Relaxed structures from a DFT study of interstitial O in a stack of monoclinic HfO2(001) between Ti3AlC(001) electrodes

They can include metastable forms and reference structures, such as a clean host or a free molecule. Learned potentials proposed many of the starting structures, and made any amorphous part.

A periodic cell (Al24C16Hf60O121Ti56, net moment 0.9 μB), relaxed in r2SCAN:
277
Lattice="11.465 0 0 0.1213 11.555 0 -0.1703 -0.0264 27.0617" pbc="T T T"
Al 5.267 0.013 0.007
Al 11.004 0.013 0.046
Ti 5.624 3.098 -0.002
Ti 2.593 6.053 0.034
Al 8.377 8.818 0.012
Al 8.287 3.07 0.226
Al 5.442 5.77 0.2
Al 2.544 8.79 0.175
Ti 1.074 1.56 1.821
Ti 3.905 1.554 1.849
Ti 6.875 10.197 1.828
Ti 1.11 4.402 1.878
Ti 9.721 7.294 1.925
C 2.461 0.098 1.952
C 8.207 0.085 2.025
Ti 6.752 1.499 2.014
Ti 9.672 1.516 2.046
C 11.108 2.972 2.045
Ti 3.923 4.382 2.019
Ti 1.073 7.256 2.045
Ti 6.907 7.344 1.971
C 5.431 8.741 1.973
C 11.17 8.749 2.004
Ti 4.04 10.219 2.004
Ti 9.717 10.172 1.967
C 5.375 2.975 2.084
Ti 9.735 4.458 2.127
C 2.538 5.858 2.1
C 8.281 5.862 2.064
Ti 4.01 7.277 2.119
Ti 1.127 10.214 2.066
Ti 6.826 4.432 2.221
Al 5.337 0.079 4.1
Al 11.072 0.103 4.083
Ti 2.527 0.202 4.059
Al 2.505 2.966 4.123
Ti 11.226 3.013 4.142
Al 2.577 8.737 4.091
Al 8.297 8.74 4.111
Ti 11.08 8.666 4.097
Ti 5.534 8.815 4.079
Ti 8.25 11.548 4.104
Ti 5.274 2.885 4.165
Al 8.251 2.946 4.155
Ti 2.46 5.739 4.173
Al 11.139 5.849 4.166
Al 5.403 5.859 4.165
Ti 8.331 5.949 4.199
Ti 1.153 10.19 6.016
Ti 9.664 1.496 6.143
Ti 3.984 7.294 6.136
C 2.479 0.084 6.16
C 8.209 0.061 6.195
C 11.097 2.962 6.243
Ti 6.835 4.393 6.19
C 5.425 8.741 6.155
C 11.167 8.737 6.19
Ti 9.722 10.143 6.175
Ti 4.062 10.241 6.174
Ti 6.733 1.444 6.266
Ti 1.107 1.57 6.271
C 5.388 2.952 6.257
Ti 3.922 4.377 6.282
Ti 9.718 4.434 6.27
C 2.538 5.855 6.286
Ti 1.071 7.25 6.257
Ti 6.889 7.331 6.293
Ti 6.867 10.179 6.336
Ti 3.923 1.517 6.383
C 8.263 5.856 6.362
Ti 9.717 7.296 6.415
Ti 1.093 4.404 6.453
Al 11.077 0.006 8.03
Al 2.577 8.852 7.995
Al 8.253 2.831 8.088
Al 5.387 5.833 8.14
Ti 5.35 8.585 8.239
Al 8.344 8.809 8.246
Al 5.314 0.04 8.33
Ti 8.31 0.053 8.277
Al 2.585 3.041 8.294
Ti 5.341 3.138 8.336
Al 11.082 5.838 8.272
Ti 11.382 8.917 8.299
Ti 2.397 11.506 8.273
Ti 11.105 2.718 8.379
Ti 2.642 6.144 8.431
Ti 8.24 5.42 8.535
O 8.481 9.869 9.709
O 3.556 3.194 9.917
O 2.482 0.669 10.03
O 10.379 5.859 9.99
O 8.103 1.081 10.089
O 5.857 8.38 10.095
O 11.236 8.585 10.229
O 0.252 2.373 10.334
O 5.329 11.486 10.304
O 2.557 6.749 10.454
O 7.619 4.922 10.552
Hf 6.411 6.499 10.869
Hf 1.797 8.557 10.858
Hf 4.054 1.552 11.019
Hf 10.97 4.127 10.969
Hf 7.759 2.936 11.1
Hf 0.842 0.641 11.243
Hf 3.215 4.957 11.196
Hf 8.727 11.105 11.189
Hf 10.158 7.368 11.386
Hf 5.43 9.791 11.411
O 5.821 2.545 11.482
O 8.138 7.367 11.581
O 10.382 0.135 11.748
O 1.247 4.697 11.713
O 3.486 9.418 11.664
O 5.1 5.416 12.075
O 9.617 3.136 12.161
O 2.724 0.794 12.44
O 0.579 7.637 12.405
O 7.318 10.113 12.352
O 3.546 3.19 12.548
O 1.232 10.201 12.468
O 10.417 5.607 12.597
O 5.841 7.885 12.624
O 8.07 1.001 12.699
O 0.475 1.692 13.047
O 9.721 8.729 12.975
O 7.38 3.896 13.059
O 2.879 6.076 13.131
O 5.07 10.895 13.176
Hf 5.414 3.575 13.439
Hf 9.971 1.269 13.538
Hf 7.726 8.232 13.501
Hf 3.066 10.488 13.527
Hf 0.886 5.854 13.554
Hf 9.086 4.575 13.892
Hf 4.539 6.876 13.913
Hf 0.014 9.2 13.911
Hf 2.235 2.253 13.976
Hf 6.877 11.54 13.984
O 5.793 1.769 14.265
O 1.29 4.031 14.335
O 8.212 6.412 14.256
O 3.576 8.651 14.284
O 10.571 11.03 14.342
O 5.457 5.181 14.827
O 10.002 2.906 14.858
O 0.917 7.49 14.944
O 7.795 9.822 14.913
O 3.097 0.539 14.976
O 8.473 0.823 15.215
O 3.885 3.142 15.177
O 10.819 5.446 15.185
O 6.261 7.765 15.193
O 1.659 10.06 15.169
O 8.071 4.286 15.72
O 10.38 8.855 15.704
O 1.143 1.93 15.779
O 3.572 6.597 15.808
O 5.896 11.239 15.825
Hf 4.769 1.457 16.147
Hf 0.231 3.76 16.142
Hf 7.143 6.083 16.125
Hf 9.482 10.684 16.141
Hf 2.581 8.364 16.153
Hf 8.533 2.467 16.538
Hf 1.637 0.126 16.592
Hf 3.975 4.752 16.551
Hf 10.889 7.071 16.558
Hf 6.322 9.383 16.573
O 6.522 2.192 16.894
O 1.968 4.495 16.908
O 4.31 9.128 16.907
O 8.874 6.744 16.953
O 11.22 11.341 16.957
O 10.417 2.727 17.481
O 5.876 5.052 17.503
O 1.319 7.34 17.542
O 8.222 9.661 17.539
O 3.539 0.415 17.56
O 8.823 0.577 17.788
O 4.251 2.874 17.777
O 11.172 5.198 17.808
O 6.612 7.51 17.805
O 2.053 9.802 17.831
O 1.265 1.124 18.415
O 8.16 3.512 18.357
O 3.621 5.704 18.444
O 10.515 8.122 18.373
O 5.95 10.351 18.433
Hf 6.157 3.169 18.736
Hf 10.714 0.842 18.753
Hf 1.608 5.461 18.773
Hf 8.506 7.796 18.784
Hf 3.949 10.087 18.792
Hf 3.009 1.829 19.194
Hf 9.885 4.192 19.165
Hf 5.353 6.483 19.195
Hf 0.778 8.768 19.207
Hf 7.692 11.097 19.186
O 6.631 1.355 19.531
O 2.002 3.593 19.508
O 4.348 8.244 19.542
O 11.359 10.599 19.618
O 9.053 6.04 19.671
O 10.768 2.51 20.047
O 1.675 7.09 20.141
O 3.901 0.145 20.156
O 6.276 4.786 20.161
O 8.584 9.415 20.165
O 4.69 2.748 20.35
O 9.256 0.415 20.373
O 7.022 7.362 20.415
O 0.139 5.036 20.45
O 2.464 9.652 20.537
O 8.792 3.858 20.953
O 11.153 8.424 21.015
O 6.651 10.815 21.016
O 1.969 1.492 21.081
O 4.369 6.186 21.063
Hf 5.534 1.019 21.342
Hf 1 3.313 21.346
Hf 7.923 5.665 21.439
Hf 3.401 7.951 21.44
Hf 10.295 10.294 21.406
Hf 9.24 2.054 21.726
Hf 4.854 4.333 21.797
Hf 0.235 6.648 21.824
Hf 7.107 9.003 21.834
Hf 2.47 11.233 21.924
O 2.8 3.963 22.109
O 7.282 1.644 22.226
O 5.095 8.742 22.205
O 0.515 10.903 22.378
O 11.137 2.276 22.512
O 9.734 5.972 22.496
O 2.107 6.86 22.673
O 4.245 0.036 22.786
O 6.683 4.643 22.827
O 9.071 9.226 22.765
O 9.56 0.232 22.944
O 5.028 2.462 22.895
O 7.429 7.199 22.973
O 0.535 4.727 23.137
O 2.846 9.339 23.287
O 8.859 3.145 23.575
O 11.327 7.767 23.611
O 4.433 5.31 23.67
O 6.782 10.076 23.677
O 1.938 0.709 23.868
Hf 2.481 4.873 23.927
Hf -0.067 0.849 23.976
Hf 6.975 2.537 24.09
Hf 9.317 7.378 24.051
Hf 4.802 9.78 24.113
Hf 3.773 1.579 24.325
Hf 10.296 4.308 24.295
Hf 6.143 6.164 24.425
Hf 8.65 10.668 24.377
Hf 1.618 8.143 24.499
O 5.337 7.97 24.864
O 7.625 0.812 24.959
O 2.65 3.199 25.016
O 8.195 5.939 24.997
O 11.124 2.6 25.053
O 2.246 6.392 25.174
O 5.356 2.348 25.309
O 10.571 11.222 25.306
O 9.038 8.849 25.415
O 4.287 11.44 25.413
Al 2.405 3.014 26.943
Ti 5.166 8.469 26.896
Ti 2.527 11.408 26.919
Ti 7.909 0.353 26.986
Ti 10.866 3.006 26.96
Ti 7.996 5.652 26.965
Al 10.893 5.799 26.956
Ti 11.036 8.699 26.97

A periodic cell (Al24C16Hf60O121Ti56, net moment 0.8 μB), relaxed in r2SCAN:
277
Lattice="11.465 0 0 0.1213 11.555 0 -0.1703 -0.0264 27.0617" pbc="T T T"
Al 5.267 0.012 0.006
Al 11.004 0.013 0.046
Ti 5.623 3.097 -0.001
Ti 2.591 6.051 0.034
Al 8.376 8.817 0.01
Al 8.286 3.069 0.227
Al 5.44 5.769 0.2
Al 2.542 8.789 0.175
Ti 1.073 1.559 1.821
Ti 3.904 1.553 1.85
Ti 6.874 10.195 1.827
Ti 1.109 4.4 1.879
Ti 9.719 7.293 1.925
C 2.46 0.097 1.952
C 8.206 0.084 2.025
Ti 6.751 1.499 2.014
Ti 9.671 1.514 2.047
C 11.106 2.971 2.045
Ti 3.922 4.381 2.02
Ti 1.071 7.255 2.045
Ti 6.906 7.343 1.971
C 5.429 8.74 1.973
C 11.168 8.748 2.003
Ti 4.039 10.217 2.003
Ti 9.716 10.171 1.967
C 5.373 2.974 2.085
Ti 9.734 4.457 2.129
C 2.537 5.857 2.1
C 8.28 5.861 2.064
Ti 4.008 7.276 2.119
Ti 1.126 10.214 2.065
Ti 6.825 4.431 2.222
Al 5.336 0.078 4.1
Al 11.071 0.101 4.082
Ti 2.526 0.201 4.059
Al 2.504 2.965 4.123
Ti 11.225 3.012 4.142
Al 2.575 8.736 4.091
Al 8.296 8.739 4.111
Ti 11.078 8.665 4.097
Ti 5.532 8.814 4.079
Ti 8.249 11.547 4.104
Ti 5.273 2.884 4.166
Al 8.25 2.945 4.156
Ti 2.458 5.738 4.173
Al 11.138 5.848 4.166
Al 5.402 5.859 4.166
Ti 8.33 5.949 4.2
Ti 1.152 10.189 6.017
Ti 9.663 1.495 6.143
Ti 3.983 7.293 6.136
C 2.478 0.083 6.16
C 8.208 0.06 6.195
C 11.096 2.961 6.243
Ti 6.834 4.393 6.19
C 5.424 8.74 6.155
C 11.166 8.736 6.19
Ti 9.721 10.142 6.174
Ti 4.061 10.24 6.173
Ti 6.732 1.443 6.266
Ti 1.106 1.569 6.271
C 5.387 2.951 6.258
Ti 3.921 4.376 6.282
Ti 9.716 4.433 6.271
C 2.537 5.854 6.286
Ti 1.07 7.249 6.258
Ti 6.888 7.33 6.293
Ti 6.866 10.178 6.335
Ti 3.922 1.516 6.382
C 8.262 5.855 6.362
Ti 9.717 7.295 6.416
Ti 1.091 4.403 6.454
Al 11.075 0.004 8.031
Al 2.576 8.851 7.995
Al 8.252 2.831 8.087
Al 5.386 5.831 8.141
Ti 5.349 8.585 8.239
Al 8.344 8.808 8.247
Al 5.313 0.038 8.329
Ti 8.309 0.052 8.277
Al 2.584 3.04 8.294
Ti 5.339 3.136 8.336
Al 11.081 5.837 8.273
Ti 11.381 8.916 8.3
Ti 2.396 11.506 8.273
Ti 11.104 2.716 8.379
Ti 2.639 6.143 8.432
Ti 8.238 5.42 8.535
O 8.478 9.87 9.708
O 3.559 3.193 9.916
O 2.483 0.671 10.029
O 10.382 5.858 9.991
O 8.104 1.082 10.089
O 5.855 8.378 10.095
O 11.236 8.584 10.231
O 0.252 2.371 10.334
O 5.33 11.485 10.305
O 2.558 6.748 10.455
O 7.621 4.922 10.553
Hf 6.412 6.498 10.869
Hf 1.798 8.556 10.858
Hf 4.054 1.551 11.019
Hf 10.972 4.125 10.97
Hf 7.76 2.936 11.1
Hf 0.843 0.639 11.243
Hf 3.216 4.956 11.197
Hf 8.728 11.105 11.189
Hf 10.16 7.366 11.388
Hf 5.432 9.79 11.411
O 5.822 2.545 11.482
O 8.139 7.367 11.581
O 10.383 0.133 11.748
O 1.249 4.695 11.714
O 3.486 9.418 11.664
O 5.102 5.415 12.075
O 9.618 3.134 12.161
O 2.726 0.792 12.44
O 0.581 7.636 12.405
O 7.319 10.112 12.353
O 3.547 3.188 12.548
O 1.233 10.199 12.469
O 10.419 5.605 12.598
O 5.842 7.884 12.624
O 8.071 0.999 12.7
O 0.476 1.69 13.047
O 9.722 8.725 12.978
O 7.381 3.894 13.06
O 2.881 6.074 13.131
O 5.071 10.891 13.177
Hf 5.415 3.574 13.44
Hf 9.972 1.267 13.538
Hf 7.727 8.23 13.502
Hf 3.068 10.486 13.527
Hf 0.888 5.852 13.555
Hf 9.087 4.573 13.893
Hf 4.541 6.874 13.914
Hf 0.016 9.198 13.912
Hf 2.236 2.251 13.976
Hf 6.878 11.538 13.985
O 5.793 1.767 14.265
O 1.291 4.028 14.335
O 8.213 6.409 14.256
O 3.576 8.648 14.284
O 10.572 11.028 14.342
O 5.458 5.179 14.828
O 10.003 2.904 14.858
O 0.919 7.488 14.945
O 7.797 9.821 14.914
O 3.099 0.538 14.976
O 8.474 0.821 15.215
O 3.887 3.141 15.177
O 10.82 5.445 15.186
O 6.262 7.764 15.193
O 1.66 10.059 15.17
O 8.073 4.285 15.721
O 10.383 8.853 15.705
O 1.145 1.928 15.78
O 3.574 6.595 15.809
O 5.898 11.238 15.826
Hf 4.771 1.455 16.147
Hf 0.232 3.758 16.142
Hf 7.145 6.082 16.125
Hf 9.484 10.682 16.141
Hf 2.582 8.363 16.154
Hf 8.535 2.465 16.538
Hf 1.639 0.124 16.592
Hf 3.977 4.751 16.552
Hf 10.891 7.069 16.559
Hf 6.323 9.381 16.574
O 6.523 2.191 16.894
O 1.97 4.493 16.908
O 4.312 9.128 16.907
O 8.875 6.743 16.952
O 11.221 11.34 16.957
O 10.419 2.725 17.481
O 5.878 5.051 17.504
O 1.321 7.338 17.543
O 8.223 9.659 17.54
O 3.541 0.414 17.56
O 8.824 0.575 17.788
O 4.252 2.873 17.777
O 11.173 5.197 17.808
O 6.613 7.509 17.806
O 2.055 9.801 17.832
O 1.266 1.122 18.416
O 8.162 3.51 18.358
O 3.623 5.701 18.445
O 10.516 8.12 18.375
O 5.951 10.349 18.434
Hf 6.158 3.168 18.736
Hf 10.716 0.84 18.753
Hf 1.61 5.46 18.773
Hf 8.508 7.794 18.784
Hf 3.95 10.085 18.792
Hf 3.011 1.827 19.194
Hf 9.887 4.19 19.166
Hf 5.354 6.482 19.195
Hf 0.78 8.767 19.208
Hf 7.694 11.095 19.187
O 6.632 1.352 19.53
O 2.003 3.592 19.508
O 4.349 8.243 19.542
O 11.36 10.597 19.619
O 9.054 6.038 19.67
O 10.77 2.508 20.047
O 1.677 7.088 20.141
O 3.902 0.143 20.157
O 6.277 4.784 20.161
O 8.586 9.413 20.166
O 4.691 2.747 20.35
O 9.258 0.413 20.373
O 7.023 7.361 20.416
O 0.141 5.035 20.45
O 2.465 9.65 20.537
O 8.794 3.857 20.954
O 11.155 8.423 21.016
O 6.653 10.813 21.017
O 1.97 1.491 21.081
O 4.371 6.185 21.064
Hf 5.535 1.017 21.342
Hf 1.001 3.312 21.346
Hf 7.924 5.664 21.44
Hf 3.403 7.95 21.44
Hf 10.296 10.292 21.407
Hf 9.242 2.053 21.726
Hf 4.856 4.331 21.797
Hf 0.237 6.646 21.825
Hf 7.109 9.001 21.835
Hf 2.472 11.231 21.924
O 2.802 3.961 22.109
O 7.283 1.643 22.226
O 5.097 8.741 22.205
O 0.517 10.902 22.378
O 11.138 2.277 22.513
O 9.735 5.971 22.495
O 2.109 6.86 22.673
O 4.247 0.035 22.786
O 6.684 4.642 22.828
O 9.073 9.225 22.767
O 9.562 0.231 22.944
O 5.03 2.46 22.895
O 7.43 7.197 22.973
O 0.536 4.726 23.136
O 2.848 9.338 23.287
O 8.859 3.144 23.576
O 11.328 7.765 23.613
O 4.435 5.307 23.671
O 6.784 10.073 23.678
O 1.94 0.707 23.869
Hf 2.483 4.873 23.927
Hf -0.065 0.848 23.975
Hf 6.976 2.536 24.09
Hf 9.318 7.375 24.053
Hf 4.804 9.78 24.112
Hf 3.774 1.578 24.325
Hf 10.299 4.305 24.293
Hf 6.144 6.163 24.426
Hf 8.652 10.667 24.378
Hf 1.62 8.141 24.499
O 5.334 7.968 24.863
O 7.625 0.81 24.959
O 2.651 3.198 25.016
O 8.194 5.938 24.998
O 11.125 2.599 25.054
O 2.248 6.391 25.175
O 5.356 2.348 25.309
O 10.572 11.222 25.307
O 9.043 8.847 25.416
O 4.288 11.439 25.413
Al 2.405 3.013 26.943
Ti 5.166 8.467 26.895
Ti 2.527 11.408 26.919
Ti 7.907 0.352 26.987
Ti 10.865 3.006 26.961
Ti 7.994 5.652 26.966
Al 10.891 5.797 26.956
Ti 11.031 8.697 26.969

A periodic cell (Al24C16Hf60O121Ti56, net moment 0.9 μB), relaxed in r2SCAN:
277
Lattice="11.465 0 0 0.1213 11.555 0 -0.1703 -0.0264 27.0617" pbc="T T T"
Al 5.308 0.038 0.004
Ti 5.662 3.125 -0.001
Ti 2.647 6.082 0.035
Al 8.414 8.843 0.016
Al 11.046 0.045 0.053
Al 8.327 3.095 0.228
Al 5.489 5.797 0.213
Al 2.592 8.819 0.171
Ti 1.128 1.599 1.821
Ti 6.915 10.236 1.833
Ti 3.961 1.578 1.854
Ti 1.151 4.444 1.876
Ti 9.777 7.32 1.923
C 2.508 0.131 1.958
C 8.253 0.117 2.032
Ti 6.805 1.536 2.023
C 11.155 3.007 2.042
Ti 3.965 4.406 2.023
Ti 1.133 7.299 2.049
Ti 6.962 7.383 1.974
C 5.48 8.775 1.993
C 11.218 8.782 2.002
Ti 4.083 10.245 2.012
Ti 9.756 10.197 1.965
Ti 9.724 1.544 2.058
C 5.423 3.006 2.091
Ti 9.777 4.486 2.134
C 2.589 5.891 2.099
C 8.328 5.895 2.061
Ti 4.065 7.306 2.131
Ti 1.171 10.252 2.067
Ti 6.872 4.467 2.228
Ti 8.176 0.013 4.112
Al 5.392 0.112 4.114
Al 11.122 0.134 4.081
Ti 2.585 0.238 4.066
Al 2.559 2.999 4.124
Ti 11.286 3.047 4.136
Ti 11.124 8.72 4.094
Al 2.634 8.779 4.101
Al 8.354 8.784 4.121
Ti 5.605 8.863 4.103
Ti 5.323 2.912 4.176
Al 8.298 2.984 4.154
Ti 2.518 5.775 4.171
Al 5.462 5.9 4.167
Al 11.197 5.893 4.158
Ti 8.387 6.006 4.195
Ti 1.192 10.249 6.026
Ti 9.73 1.538 6.113
Ti 4.072 7.329 6.134
C 2.537 0.12 6.164
C 8.268 0.105 6.19
C 11.161 3.006 6.236
Ti 6.879 4.455 6.179
Ti 9.783 4.486 6.24
Ti 1.15 7.311 6.246
C 5.505 8.79 6.185
C 11.226 8.781 6.177
Ti 9.759 10.176 6.227
Ti 4.124 10.272 6.199
Ti 6.796 1.497 6.275
Ti 1.169 1.615 6.276
C 5.443 2.996 6.277
Ti 3.961 4.397 6.279
C 2.602 5.902 6.277
Ti 6.992 7.405 6.317
Ti 3.989 1.542 6.401
C 8.327 5.896 6.35
Ti 9.782 7.345 6.397
Ti 1.145 4.456 6.452
Ti 6.942 10.23 6.46
Al 8.34 2.977 8.047
Al 2.671 8.873 8.014
Al 11.085 0.047 8.071
Al 5.457 5.877 8.089
Ti 8.319 0.348 8.276
Al 2.633 3.06 8.293
Al 11.118 5.893 8.271
Ti 5.442 8.59 8.279
Ti 11.493 8.955 8.275
Ti 2.421 11.536 8.268
Al 5.338 0.064 8.379
Ti 11.133 2.766 8.37
Ti 5.406 3.22 8.36
Ti 2.719 6.152 8.418
Al 8.499 8.834 8.379
Ti 8.34 5.549 8.508
O 3.564 3.198 9.93
O 10.174 5.883 9.923
O 2.438 0.707 10.016
O 5.885 8.302 10.142
O 11.395 8.431 10.121
O 7.965 0.721 10.171
O 8.895 9.021 10.187
O 0.217 2.406 10.338
O 5.242 11.443 10.304
O 2.588 6.707 10.445
O 7.486 4.712 10.452
Hf 10.856 4.161 10.938
Hf 6.384 6.371 10.885
Hf 1.812 8.488 10.888
Hf 4.018 1.525 11.024
Hf 7.74 2.723 11.088
Hf 0.798 0.662 11.223
Hf 3.142 4.908 11.219
Hf 8.824 10.777 11.186
Hf 10.032 7.488 11.278
Hf 5.392 9.747 11.409
O 5.795 2.447 11.514
O 10.368 0.079 11.737
O 1.159 4.7 11.68
O 8.059 7.062 11.748
O 3.468 9.38 11.695
O 9.574 3.067 12.119
O 5.04 5.342 12.077
O 7.272 10.03 12.324
O 2.687 0.759 12.434
O 0.465 7.625 12.391
O 1.21 10.152 12.473
O 3.503 3.155 12.553
O 10.338 5.578 12.563
O 8.075 0.89 12.674
O 5.777 7.832 12.65
O 9.635 8.798 12.897
O 0.438 1.663 13.039
O 7.352 3.831 13.029
O 2.806 6.066 13.112
O 5.045 10.859 13.171
Hf 5.389 3.529 13.438
Hf 9.929 1.229 13.523
Hf 0.79 5.833 13.525
Hf 7.65 8.153 13.518
Hf 3.03 10.458 13.53
Hf 9.034 4.548 13.867
Hf 4.473 6.832 13.918
Hf 11.433 9.169 13.893
Hf 2.191 2.222 13.974
Hf 6.854 11.495 13.96
O 5.778 1.729 14.269
O 1.25 4.009 14.315
O 8.206 6.383 14.331
O 3.539 8.621 14.296
O 10.542 11.001 14.342
O 9.958 2.883 14.832
O 5.416 5.144 14.822
O 0.874 7.466 14.929
O 7.752 9.787 14.904
O 3.061 0.508 14.975
O 8.441 0.791 15.211
O 3.855 3.102 15.175
O 10.781 5.421 15.172
O 6.225 7.723 15.207
O 1.613 10.029 15.168
O 8.019 4.243 15.709
O 10.313 8.809 15.67
O 1.1 1.9 15.77
O 3.526 6.56 15.809
O 5.863 11.204 15.816
Hf 4.747 1.42 16.142
Hf 0.198 3.737 16.124
Hf 7.12 6.048 16.142
Hf 9.448 10.653 16.131
Hf 2.544 8.338 16.151
Hf 8.501 2.439 16.526
Hf 3.943 4.715 16.548
Hf 10.852 7.045 16.549
Hf 1.604 0.098 16.587
Hf 6.288 9.356 16.569
O 6.493 2.156 16.902
O 1.936 4.458 16.905
O 4.277 9.095 16.913
O 8.848 6.696 16.983
O 11.187 11.302 16.959
O 10.385 2.701 17.466
O 5.839 5.019 17.509
O 1.281 7.313 17.534
O 8.189 9.632 17.535
O 3.508 0.386 17.557
O 8.795 0.55 17.786
O 4.223 2.846 17.777
O 11.143 5.174 17.8
O 6.586 7.482 17.816
O 2.024 9.778 17.831
O 1.236 1.107 18.407
O 8.133 3.496 18.351
O 3.591 5.685 18.44
O 10.486 8.118 18.359
O 5.922 10.333 18.43
Hf 10.685 0.823 18.744
Hf 6.13 3.148 18.734
Hf 1.579 5.441 18.765
Hf 8.48 7.777 18.787
Hf 3.922 10.067 18.79
Hf 2.983 1.807 19.188
Hf 9.856 4.174 19.157
Hf 5.323 6.46 19.194
Hf 0.748 8.75 19.202
Hf 7.666 11.076 19.181
O 6.613 1.336 19.534
O 1.984 3.576 19.509
O 4.329 8.227 19.547
O 11.344 10.587 19.622
O 9.043 6.028 19.683
O 10.744 2.496 20.038
O 1.651 7.075 20.135
O 3.88 0.13 20.157
O 6.257 4.771 20.165
O 8.563 9.402 20.165
O 9.237 0.399 20.372
O 4.669 2.734 20.351
O 0.121 5.021 20.448
O 7.003 7.346 20.423
O 2.446 9.638 20.542
O 8.771 3.844 20.951
O 11.128 8.41 21.011
O 6.626 10.798 21.014
O 1.948 1.478 21.078
O 4.345 6.169 21.064
Hf 5.517 1.005 21.338
Hf 0.987 3.303 21.343
Hf 7.91 5.654 21.441
Hf 3.387 7.941 21.44
Hf 10.284 10.286 21.406
Hf 9.229 2.042 21.718
Hf 4.841 4.322 21.799
Hf 0.221 6.635 21.819
Hf 7.091 8.991 21.832
Hf 2.458 11.223 21.926
O 2.787 3.948 22.118
O 7.27 1.628 22.226
O 5.079 8.728 22.215
O 0.504 10.893 22.389
O 11.125 2.264 22.503
O 9.721 5.964 22.502
O 2.091 6.851 22.672
O 4.231 0.029 22.789
O 6.673 4.631 22.835
O 9.053 9.222 22.763
O 9.552 0.225 22.944
O 5.022 2.452 22.893
O 7.418 7.193 22.98
O 0.518 4.724 23.141
O 2.835 9.334 23.296
O 8.853 3.139 23.571
O 11.317 7.765 23.605
O 4.427 5.31 23.673
O 6.769 10.08 23.675
O 1.933 0.718 23.873
Hf 2.467 4.878 23.925
Hf -0.075 0.854 23.977
Hf 9.311 7.389 24.044
Hf 6.969 2.537 24.078
Hf 4.792 9.777 24.118
Hf 3.771 1.585 24.326
Hf 10.273 4.319 24.299
Hf 6.142 6.16 24.43
Hf 8.633 10.673 24.371
Hf 1.607 8.141 24.501
O 5.347 7.972 24.874
O 7.619 0.818 24.966
O 11.124 2.618 25.047
O 2.658 3.21 25.024
O 8.217 5.922 24.985
O 2.265 6.402 25.177
O 5.355 2.375 25.31
O 10.544 11.26 25.326
O 9.037 8.862 25.406
O 4.305 11.455 25.418
Al 2.444 3.042 26.948
Ti 5.212 8.493 26.906
Ti 2.565 11.438 26.925
Ti 7.959 0.377 26.988
Ti 10.903 3.034 26.959
Ti 8.043 5.677 26.965
Al 10.936 5.83 26.954
Ti 11.078 8.734 26.97
